Relaxed structures: Pbcn Mo2C(010) on I4/mmm TiH2(101)

2 cells of Mo2C(010) on 6 of TiH2(101), with [001] along [10-1]; the film is strained by +1.5% and +0.8% in the plane and −1.2% along its normal. The learned potential PET-MAD placed the film on the substrate, for up to three pairs of terminations. DFT then relaxed up to 6 Å on each side of the interface, with the rest of the substrate held and the rest of the film rigid, and the same atoms of each slab alone.

The interface (16 C, 48 H, 32 Mo and 24 Ti atoms), relaxed in r2SCAN+rVV10:
120
Lattice="-4.4861 2.7287 0 -4.9794 -8.1862 0 0 0 34.56" pbc="T T F"
H -4.468 -6.643 6.815
H -5.881 -3.914 6.815
H -2.808 -3.914 6.815
H -4.221 -1.185 6.815
H -1.148 -1.185 6.815
H -2.561 1.544 6.815
Ti -5.975 -5.726 7.599
Ti -7.388 -2.997 7.599
Ti -4.315 -2.997 7.599
Ti -5.728 -0.268 7.599
Ti -2.655 -0.268 7.599
Ti -4.069 2.461 7.599
H -7.509 -4.793 8.191
H -4.436 -4.793 8.191
H -5.849 -2.065 8.191
H -2.776 -2.065 8.191
H -4.189 0.664 8.191
H -1.116 0.664 8.191
H -6.04 -5.682 9.441
H -7.453 -2.953 9.441
H -4.38 -2.953 9.441
H -5.794 -0.225 9.441
H -2.72 -0.225 9.441
H -4.134 2.504 9.441
Ti -7.574 -4.746 10.097
Ti -4.501 -4.746 10.097
Ti -5.914 -2.017 10.097
Ti -2.841 -2.017 10.097
Ti -4.254 0.712 10.097
Ti -1.181 0.712 10.097
H -4.62 -6.543 10.713
H -6.033 -3.814 10.713
H -2.96 -3.814 10.713
H -4.373 -1.086 10.713
H -1.3 -1.086 10.713
H -2.714 1.643 10.713
H -6.246 -7.389 11.994
H -7.652 -4.687 12.007
H -4.593 -4.696 12.006
H -6.003 -1.987 12
H -2.932 -1.974 11.991
H -4.343 0.776 11.99
Ti -4.717 -6.46 12.645
Ti -3.067 -3.772 12.638
Ti -4.461 -1.055 12.621
Ti -1.42 -0.99 12.594
Ti -7.777 -6.483 12.653
Ti -6.099 -3.769 12.693
H -5.991 -0.101 13.124
H -9.306 -5.546 13.225
H -6.225 -5.565 13.337
H -7.635 -2.841 13.293
H -4.552 -2.837 13.287
H -2.946 -0.096 13.314
H -1.52 -0.905 14.445
H -4.737 -6.467 14.544
H -4.516 -0.94 14.512
H -6.085 -3.853 14.638
H -3.053 -3.781 14.563
H -2.861 1.721 14.556
H -3.032 -1.778 14.967
Ti -6.013 0.014 14.964
Ti -4.493 2.617 15.114
Ti -7.575 -2.89 15.209
Ti -6.242 -5.623 15.383
Ti -3.122 -0.001 15.36
H -7.875 -4.72 15.732
H -4.571 -4.625 15.82
H -5.934 -1.923 15.839
Ti -4.106 -2.665 16.038
H -4.769 1 16.029
H -1.472 0.477 16.211
C -3.741 -1.057 17.315
Mo -1.622 -1.084 17.438
C -6.244 -5.25 17.452
Mo -8.27 -5.221 17.488
Mo -4.208 -5.115 17.54
Mo -5.908 -1.064 17.459
C -2.747 -4.513 18.929
Mo -6.389 -3.714 18.945
Mo -3.624 -2.561 18.894
Mo -3.861 0.339 18.901
C -4.721 2.308 18.884
Mo -6.069 -6.671 19.017
Mo -8.315 -5.326 20.415
Mo -4.154 -5.087 20.43
C -4.984 -3.137 20.412
Mo -5.821 -1.199 20.375
Mo -1.641 -1.004 20.371
C -2.507 0.909 20.432
Mo -6.104 -6.702 21.918
C -8.476 -3.839 21.93
Mo -6.366 -3.704 21.904
Mo -3.607 -2.597 21.914
C -1.507 -2.473 21.923
Mo -3.891 0.392 21.916
Mo -8.336 -5.347 23.393
C -6.235 -5.199 23.393
Mo -4.132 -5.052 23.391
Mo -5.846 -1.253 23.393
C -3.745 -1.106 23.393
Mo -1.643 -0.959 23.391
Mo -6.082 -6.68 24.913
C -2.748 -4.515 24.882
Mo -6.396 -3.718 24.915
Mo -3.592 -2.587 24.913
C -0.258 -0.422 24.882
Mo -3.906 0.375 24.915
Mo -8.312 -5.312 26.344
Mo -4.162 -5.088 26.34
Mo -5.822 -1.219 26.344
Mo -1.672 -0.995 26.34
C -4.991 -3.153 26.429
C -2.501 0.94 26.429
Mo -5.976 -6.484 27.699
Mo -6.494 -3.908 27.701
Mo -3.487 -2.391 27.699
Mo -4.005 0.186 27.701
C -8.478 -3.837 27.9
C -5.989 0.256 27.9

The strained slab of Pbcn Mo2C(010) alone (16 C and 32 Mo atoms), relaxed in r2SCAN+rVV10:
48
Lattice="-4.4861 2.7287 0 -4.9794 -8.1862 0 0 0 24" pbc="T T F"
C -6.233 -5.186 6.706
C -3.742 -1.094 6.706
Mo -4.258 -5.319 6.871
Mo -8.209 -5.055 6.871
Mo -1.767 -1.225 6.871
Mo -5.718 -0.962 6.871
C -2.745 -4.504 8.142
C -0.255 -0.411 8.143
Mo -6.041 -6.652 8.319
Mo -6.425 -3.722 8.319
Mo -3.551 -2.558 8.319
Mo -3.934 0.372 8.318
Mo -8.308 -5.298 9.712
Mo -4.157 -5.075 9.712
Mo -5.818 -1.205 9.712
Mo -1.667 -0.982 9.712
C -4.988 -3.14 9.754
C -2.498 0.953 9.754
Mo -6.094 -6.682 11.249
Mo -6.372 -3.69 11.249
Mo -3.605 -2.589 11.249
Mo -3.882 0.403 11.249
C -3.99 -6.551 11.257
C -1.5 -2.458 11.257
Mo -8.334 -5.334 12.731
C -6.233 -5.186 12.731
Mo -4.13 -5.039 12.73
Mo -5.844 -1.24 12.731
C -3.744 -1.093 12.731
Mo -1.641 -0.946 12.73
C -2.746 -4.502 14.22
C -0.256 -0.409 14.22
Mo -6.08 -6.667 14.251
Mo -6.394 -3.705 14.253
Mo -3.59 -2.574 14.251
Mo -3.904 0.388 14.253
Mo -8.31 -5.299 15.683
Mo -4.16 -5.075 15.679
Mo -5.82 -1.206 15.683
Mo -1.67 -0.982 15.679
C -4.989 -3.14 15.768
C -2.499 0.953 15.768
Mo -5.975 -6.471 17.037
Mo -6.493 -3.895 17.039
Mo -3.485 -2.378 17.037
Mo -4.003 0.199 17.039
C -3.991 -6.553 17.239
C -1.501 -2.46 17.239

The interface (16 C, 48 H, 32 Mo and 24 Ti atoms), relaxed in r2SCAN+rVV10:
120
Lattice="-4.4861 2.7287 0 -4.9794 -8.1862 0 0 0 34.56" pbc="T T F"
H -4.468 -6.643 6.804
H -5.881 -3.914 6.804
H -2.808 -3.914 6.804
H -4.221 -1.185 6.804
H -1.148 -1.185 6.804
H -2.561 1.544 6.804
Ti -5.975 -5.726 7.588
Ti -7.388 -2.997 7.588
Ti -4.315 -2.997 7.588
Ti -5.728 -0.268 7.588
Ti -2.655 -0.268 7.588
Ti -4.069 2.461 7.588
H -7.509 -4.793 8.179
H -4.436 -4.793 8.179
H -5.849 -2.065 8.179
H -2.776 -2.065 8.179
H -4.189 0.664 8.179
H -1.116 0.664 8.179
H -6.04 -5.682 9.43
H -7.453 -2.953 9.43
H -4.38 -2.953 9.43
H -5.794 -0.225 9.43
H -2.72 -0.225 9.43
H -4.134 2.504 9.43
Ti -7.574 -4.746 10.086
Ti -4.501 -4.746 10.086
Ti -5.914 -2.017 10.086
Ti -2.841 -2.017 10.086
Ti -4.254 0.712 10.086
Ti -1.181 0.712 10.086
H -4.62 -6.543 10.701
H -6.033 -3.814 10.701
H -2.96 -3.814 10.701
H -4.373 -1.086 10.701
H -1.3 -1.086 10.701
H -2.714 1.643 10.701
H -7.656 -4.7 11.973
H -4.544 -4.693 11.97
H -5.948 -1.964 11.98
H -2.897 -1.957 11.997
H -4.35 0.757 12
H -1.279 0.754 11.99
Ti -4.702 -6.502 12.601
Ti -6.104 -3.759 12.57
Ti -2.959 -3.753 12.617
Ti -2.844 1.697 12.62
Ti -4.437 -1.022 12.661
Ti -1.382 -1.041 12.687
H -6.234 -5.575 13.162
H -7.622 -2.831 13.219
H -4.508 -2.846 13.189
H -5.933 -0.111 13.326
H -2.904 -0.097 13.315
H -4.334 2.626 13.298
H -6.172 -3.669 14.402
H -4.778 -6.441 14.493
H -2.909 -3.776 14.512
H -2.887 1.747 14.526
H -4.442 -1.088 14.567
H -1.323 -0.991 14.621
Ti -6.339 -5.398 15.038
Ti -4.532 -2.969 15.064
Ti -7.766 -2.763 15.16
Ti -2.851 -0.115 15.241
Ti -9.328 -5.455 15.335
H -4.431 0.775 15.748
H -6.372 -7.113 15.779
H -4.855 -4.655 15.794
H -6.015 -2.381 15.825
H -2.902 -1.956 15.77
Ti -5.926 -0.549 15.784
H -7.603 -4.41 16.062
C -2.905 -4.103 17.15
Mo -6.526 -3.365 17.447
C -0.224 -0.061 17.389
Mo -5.958 -6.341 17.511
Mo -3.649 -2.125 17.487
Mo -4.008 0.749 17.536
Mo -5.936 -0.822 18.743
Mo -8.29 -4.925 18.84
Mo -4.167 -4.738 18.767
C -5.062 -2.792 18.823
Mo -1.697 -0.65 18.78
C -2.501 1.304 18.83
C -4.018 -6.181 20.338
C -1.54 -2.117 20.299
Mo -6.133 -6.371 20.409
Mo -6.384 -3.287 20.386
Mo -3.662 -2.294 20.373
Mo -3.912 0.794 20.397
Mo -8.375 -4.993 21.79
C -6.263 -4.826 21.817
Mo -4.149 -4.668 21.787
Mo -5.899 -0.891 21.791
C -3.778 -0.75 21.802
Mo -1.663 -0.594 21.78
Mo -6.104 -6.303 23.338
C -2.781 -4.15 23.33
Mo -6.433 -3.36 23.337
Mo -3.615 -2.21 23.338
C -0.291 -0.056 23.33
Mo -3.943 0.733 23.337
Mo -8.357 -4.926 24.783
Mo -4.18 -4.739 24.779
C -5.024 -2.786 24.771
Mo -5.868 -0.833 24.783
Mo -1.69 -0.646 24.779
C -2.535 1.307 24.771
Mo -6.16 -6.405 26.342
Mo -6.371 -3.265 26.343
Mo -3.67 -2.312 26.342
Mo -3.882 0.828 26.343
C -4.022 -6.199 26.36
C -1.533 -2.106 26.36
Mo -8.245 -5.108 27.529
Mo -4.281 -4.562 27.53
Mo -5.755 -1.015 27.529
Mo -1.791 -0.469 27.53
C -6.264 -4.834 27.846
C -3.774 -0.741 27.846

The strained slab of Pbcn Mo2C(010) alone (16 C and 32 Mo atoms), relaxed in r2SCAN+rVV10:
48
Lattice="-4.4861 2.7287 0 -4.9794 -8.1862 0 0 0 24" pbc="T T F"
C -2.761 -4.166 6.748
C -0.272 -0.073 6.748
Mo -5.922 -6.355 7.028
Mo -6.576 -3.34 7.028
Mo -3.432 -2.262 7.028
Mo -4.087 0.753 7.028
Mo -8.288 -4.895 8.193
Mo -4.21 -4.8 8.193
C -5.004 -2.801 8.191
Mo -5.798 -0.802 8.193
Mo -1.72 -0.707 8.193
C -2.514 1.292 8.191
Mo -6.17 -6.38 9.798
C -4.006 -6.212 9.753
Mo -6.329 -3.315 9.798
Mo -3.68 -2.287 9.798
C -1.517 -2.119 9.753
Mo -3.839 0.778 9.798
Mo -8.369 -4.98 11.238
C -6.25 -4.847 11.232
Mo -4.13 -4.715 11.238
Mo -5.879 -0.887 11.238
C -3.76 -0.754 11.232
Mo -1.641 -0.622 11.238
Mo -6.085 -6.319 12.769
C -2.761 -4.165 12.761
Mo -6.413 -3.376 12.768
Mo -3.595 -2.225 12.769
C -0.272 -0.072 12.761
Mo -3.923 0.718 12.768
Mo -8.338 -4.942 14.214
Mo -4.16 -4.755 14.21
C -5.005 -2.802 14.203
Mo -5.848 -0.849 14.214
Mo -1.671 -0.662 14.21
C -2.515 1.291 14.203
Mo -6.14 -6.421 15.773
C -4.003 -6.215 15.791
Mo -6.352 -3.281 15.775
Mo -3.651 -2.328 15.773
C -1.513 -2.122 15.791
Mo -3.862 0.813 15.775
Mo -8.226 -5.124 16.96
Mo -4.261 -4.578 16.962
Mo -5.736 -1.031 16.96
Mo -1.772 -0.485 16.962
C -6.244 -4.85 17.278
C -3.754 -0.756 17.278
